Relaxed structures from a DFT study of a Si dangling bond (backed by three Si) near the interface of SiO2 on Si0.75Ge0.25(001) strained to Si

They can include metastable forms and reference structures, such as a clean host or a free molecule. Learned potentials proposed many of the starting structures, and made any amorphous part.

A reaction's end (FGe20H7O69Si113), relaxed in HSE06:
210
Lattice="10.8886 0 0 0 10.8886 0 0.5327 0.1803 30.2467" pbc="T T T"
O 2.825 8.221 0.176
O 8.31 2.738 0.27
Si 4.43 4.139 0.615
Si 1.685 7.098 0.579
Si 1.277 1.311 0.714
Si 3.926 9.355 0.656
Si 7.252 1.585 0.791
Si 9.411 3.824 0.845
Si 9.144 9.185 0.841
Si 7.395 7.492 0.888
Si 2.842 5.442 1.849
Si 2.804 0.067 1.984
Si 8.274 5.557 1.984
Si 0.102 8.202 1.963
Si 5.522 8.268 2.039
Si 5.666 2.782 2.055
Si 8.291 0.03 2.163
Si 10.921 2.647 2.17
Si 4.203 1.422 3.334
Si 1.508 4.095 3.307
Si 4.181 6.794 3.306
Si 1.465 9.558 3.346
Si 6.978 4.165 3.408
Si 9.685 6.827 3.375
Si 6.852 9.599 3.456
Si 9.624 1.335 3.555
Si 2.868 2.783 4.712
Si 2.851 8.191 4.68
Si 8.297 8.211 4.722
Ge 5.492 0.058 4.82
Si 8.3 2.793 4.801
Ge 0.133 5.427 4.752
Ge 5.524 5.462 4.763
Ge 0.124 10.836 4.845
Ge 1.513 6.852 6.141
Ge 1.518 1.413 6.154
Ge 6.922 1.442 6.195
Si 4.176 4.096 6.168
Si 9.658 4.088 6.188
Ge 6.941 6.86 6.153
Si 4.142 9.519 6.155
Si 9.603 9.502 6.2
Si 2.854 5.465 7.545
Si 8.299 5.453 7.529
Si 5.534 8.212 7.532
Si 10.988 8.175 7.54
Si 2.837 10.893 7.542
Si 11.005 2.742 7.557
Si 5.534 2.783 7.562
Si 8.282 10.907 7.552
Si 4.176 1.399 8.877
Si 9.628 1.389 8.917
Si 1.503 4.083 8.894
Si 6.942 4.105 8.903
Si 4.192 6.848 8.909
Si 9.64 6.813 8.889
Si 1.467 9.531 8.889
Si 6.907 9.552 8.896
Si 8.282 8.18 10.22
Si 2.871 2.755 10.269
Si 8.288 2.762 10.29
Ge 10.993 5.419 10.27
Ge 5.561 5.456 10.289
Si 2.838 8.216 10.273
Ge 5.516 10.926 10.271
Ge 10.982 10.875 10.294
Si 9.584 9.487 11.643
Ge 1.523 1.384 11.676
Ge 6.883 1.43 11.705
Si 4.208 4.08 11.689
Si 9.643 4.078 11.699
Ge 1.504 6.806 11.673
Ge 6.964 6.848 11.695
Si 4.152 9.581 11.679
Si 11.024 2.73 13.038
Si 10.922 8.118 13.003
Si 5.54 8.25 12.99
Si 8.214 10.832 12.984
Si 2.903 5.442 13.061
Si 8.322 5.442 13.088
Si 2.846 10.915 13.129
Si 5.521 2.794 13.157
Si 9.599 1.299 14.242
Si 1.407 9.444 14.309
Si 1.542 4.064 14.392
Si 4.256 6.896 14.361
Si 6.864 9.536 14.419
Si 6.964 4.144 14.492
Si 9.63 6.812 14.487
Si 4.169 1.428 14.552
Si 10.882 10.761 15.579
Si 8.361 2.657 15.682
Si 2.793 8.165 15.687
Ge 11.077 5.418 15.793
Ge 5.759 5.752 15.83
Si 8.248 8.222 15.791
Si 3.004 2.981 15.929
Ge 5.563 10.922 15.894
O 1.052 0.883 16.312
Si 10.062 3.624 16.956
Si 7.286 1.169 17.133
Si 4.191 4.608 17.062
Si 1.801 6.578 17.1
Si 3.945 9.612 17.085
Si 9.396 9.759 17.074
Si 0.795 2.017 17.439
O 2.299 2.635 17.425
Ge 6.925 7.181 17.495
O 3.013 5.612 17.625
O 8.355 10.913 17.624
H 3.016 10.535 17.789
O 5.007 3.986 18.323
H 9.626 4.006 18.31
O 6.789 2.024 18.428
O 1.085 7.221 18.409
O 9.977 8.966 18.386
Si 5.323 8.565 18.606
O 11.196 1.249 18.774
Si 6.302 3.416 19.091
O 7.532 4.48 19.132
Si 10.62 7.683 19.147
O 9.58 6.429 19.18
Si 8.004 6.027 19.373
O 5.911 9.861 19.442
O 4.751 7.538 19.758
Si 10.919 1.257 20.36
O 5.82 3.125 20.587
O 11.044 8.16 20.63
O 9.331 1.194 20.722
O 0.666 2.619 20.913
Si 5.631 10.415 20.941
O 4.645 0.799 21.008
O 7.749 6.314 20.961
O 0.699 10.793 20.964
O 3.25 2.971 21.268
Si 4.569 7.677 21.366
Si 4.713 2.35 21.463
O 7.038 10.891 21.541
O 1.593 4.977 21.649
Si 10.932 9.451 21.595
O 3.051 7.268 21.725
Si 8.589 0.253 21.824
Si 1.776 3.359 21.812
O 4.929 9.208 21.77
O 9.352 9.717 21.837
O 5.539 6.691 22.19
Si 7.029 6.116 22.403
Si 2.338 6.085 22.561
O 6.988 4.564 22.879
O 5.237 2.521 22.984
O 0.777 9.169 22.995
O 8.719 0.945 23.265
O 1.505 2.841 23.313
O 3.479 5.257 23.354
O 7.737 6.976 23.577
O 1.353 6.715 23.665
Si 6.217 3.494 23.831
H 1.94 3.264 24.057
Si 0.675 8.084 24.182
O 10.036 7.762 24.506
Si 8.101 1.196 24.724
O 7.225 2.556 24.674
O 5.331 4.331 24.895
Si 3.928 5.116 24.887
Si 8.597 7.222 24.925
O 7.199 10.802 25.174
O 1.386 8.654 25.496
O 2.741 4.226 25.551
O 4.078 6.568 25.556
O 9.363 1.413 25.708
O 8.732 5.804 25.71
O 7.958 8.359 25.894
O 5.448 8.833 25.98
Si 6.897 9.552 26.171
H 2.824 10.612 26.191
O 0.814 2.638 26.395
Si 4.566 7.645 26.662
Si 2.144 9.417 26.7
Si 10.194 2.2 26.838
Si 2.094 3.511 26.847
O 9.388 3.572 27.157
Si 9.034 5.157 27.162
O 3.254 8.366 27.289
O 3.23 2.579 27.505
O 5.4 4.146 27.66
O 5.44 6.807 27.745
O 6.95 10.176 27.672
O 10.337 5.949 27.755
O 1.061 9.878 27.82
O 1.716 4.65 27.912
O 5.454 1.46 28.019
O 10.359 1.154 28.07
O 7.702 5.356 28.051
Si 4.643 2.834 28.242
Si 6.117 5.454 28.331
Si 6.202 0.225 28.755
Si 0.648 5.497 28.762
Si 11.023 10.759 28.814
H 9.854 7.278 29.413
O 1.501 6.683 29.466
O 9.902 9.801 29.498
F 7.538 7.565 29.573
O 5.132 10.214 29.574
O 7.268 0.903 29.754
O 4.414 3.172 29.813
O 10.861 4.537 29.859
O 5.841 5.363 29.936
H 2.375 2.448 30.006
O 0.998 0.381 30.074
H 10.068 7.087 30.102
